Relaxed crystal structures

NaNb2O4 (Pnnm), relaxed in r2SCAN:
{"group": "Pnnm", "cell": {"a": 11.773, "b": 5.078, "c": 2.973}, "sites": [["Na", "2a", 0, 0, 0], ["Nb", "4g", 0.2468, 0.6622, 0], ["O", "4g", 0.1491, 0.3184, 0], ["O", "4g", 0.3566, 0.3332, 0]]}

Ra4Nb6O13 (I4/mmm), relaxed in r2SCAN:
{"group": "I4/mmm", "cell": {"a": 4.203, "c": 38.433}, "sites": [["Nb", "4c", 0, 0.5, 0], ["O", "2b", 0, 0, 0.5], ["Nb", "4e", 0, 0, 0.0517], ["O", "8g", 0, 0.5, 0.0548], ["O", "4e", 0, 0, 0.1098], ["Ra", "4e", 0, 0, 0.3942], ["Nb", "4e", 0, 0, 0.1609], ["O", "8g", 0, 0.5, 0.1619], ["O", "4e", 0, 0, 0.2133], ["Ra", "4e", 0, 0, 0.2882]]}

Ra4Nb6O13 (I4/mmm), relaxed in PBEsol:
{"group": "I4/mmm", "cell": {"a": 4.172, "c": 38.095}, "sites": [["Nb", "4c", 0, 0.5, 0], ["O", "2b", 0, 0, 0.5], ["Nb", "4e", 0, 0, 0.0525], ["O", "8g", 0, 0.5, 0.055], ["O", "4e", 0, 0, 0.1094], ["Ra", "4e", 0, 0, 0.394], ["Nb", "4e", 0, 0, 0.1612], ["O", "8g", 0, 0.5, 0.1619], ["O", "4e", 0, 0, 0.214], ["Ra", "4e", 0, 0, 0.2881]]}

Ra5Nb10O19 (I4/mmm), relaxed in r2SCAN:
{"group": "I4/mmm", "cell": {"a": 4.201, "c": 55.093}, "sites": [["O", "2a", 0, 0, 0], ["Ra", "2b", 0, 0, 0.5], ["Nb", "4e", 0, 0, 0.0386], ["O", "8g", 0, 0.5, 0.0373], ["Nb", "8g", 0, 0.5, 0.0753], ["O", "4e", 0, 0, 0.4244], ["Nb", "4e", 0, 0, 0.1116], ["O", "8g", 0, 0.5, 0.1137], ["O", "4e", 0, 0, 0.152], ["Ra", "4e", 0, 0, 0.3508], ["Nb", "4e", 0, 0, 0.1878], ["O", "8g", 0, 0.5, 0.1884], ["O", "4e", 0, 0, 0.2244], ["Ra", "4e", 0, 0, 0.2766]]}

K4Nb12O19 (I4/mmm), relaxed in r2SCAN:
{"group": "I4/mmm", "cell": {"a": 4.135, "c": 55.217}, "sites": [["Nb", "4c", 0, 0.5, 0], ["O", "2b", 0, 0, 0.5], ["Nb", "4e", 0, 0, 0.0391], ["O", "8g", 0, 0.5, 0.0382], ["O", "4e", 0, 0, 0.0746], ["K", "4e", 0, 0, 0.425], ["Nb", "4e", 0, 0, 0.1116], ["O", "8g", 0, 0.5, 0.1113], ["Nb", "8g", 0, 0.5, 0.149], ["O", "4e", 0, 0, 0.3493], ["O", "8g", 0, 0.5, 0.188], ["Nb", "4e", 0, 0, 0.1917], ["O", "4e", 0, 0, 0.2249], ["K", "4e", 0, 0, 0.2739]]}

Rb4Nb12O19 (I4/mmm), relaxed in r2SCAN:
{"group": "I4/mmm", "cell": {"a": 4.149, "c": 56.245}, "sites": [["Nb", "4c", 0, 0.5, 0], ["O", "2b", 0, 0, 0.5], ["Nb", "4e", 0, 0, 0.0385], ["O", "8g", 0, 0.5, 0.0373], ["O", "4e", 0, 0, 0.0738], ["Rb", "4e", 0, 0, 0.4258], ["Nb", "4e", 0, 0, 0.1106], ["O", "8g", 0, 0.5, 0.1105], ["Nb", "8g", 0, 0.5, 0.1474], ["O", "4e", 0, 0, 0.351], ["O", "8g", 0, 0.5, 0.1855], ["Nb", "4e", 0, 0, 0.189], ["O", "4e", 0, 0, 0.2218], ["Rb", "4e", 0, 0, 0.274]]}

Ra4Nb6O13 (I4mm), relaxed in r2SCAN:
{"group": "I4mm", "cell": {"a": 4.185, "c": 38.631}, "sites": [["Nb", "4b", 0, 0.5, 0], ["O", "2a", 0, 0, 0.5], ["Nb", "2a", 0, 0, 0.9475], ["O", "4b", 0, 0.5, 0.9452], ["O", "2a", 0, 0, 0.8915], ["Ra", "2a", 0, 0, 0.3952], ["Nb", "2a", 0, 0, 0.0519], ["O", "4b", 0, 0.5, 0.0545], ["O", "2a", 0, 0, 0.1091], ["Ra", "2a", 0, 0, 0.6065], ["Nb", "2a", 0, 0, 0.1606], ["O", "4b", 0, 0.5, 0.1612], ["O", "2a", 0, 0, 0.2142], ["Ra", "2a", 0, 0, 0.714], ["Nb", "2a", 0, 0, 0.2681], ["O", "4b", 0, 0.5, 0.2679], ["O", "2a", 0, 0, 0.3199], ["Ra", "2a", 0, 0, 0.8205]]}

Ra4Nb6O13 (P4), relaxed in r2SCAN:
{"group": "P4", "cell": {"a": 6.632, "c": 8.557}, "sites": [["Ra", "1a", 0, 0, 0], ["Ra", "1a", 0, 0, 0.4366], ["Ra", "2c", 0, 0.5, 0.7087], ["Nb", "1b", 0.5, 0.5, 0.4542], ["Nb", "1b", 0.5, 0.5, 0.9374], ["Nb", "4d", 0.22, 0.4024, 0.2221], ["O", "1b", 0.5, 0.5, 0.715], ["O", "4d", 0.0969, 0.6914, 0.2161], ["O", "4d", 0.211, 0.3715, 0.46], ["O", "4d", 0.2267, 0.3778, 0.9755]]}
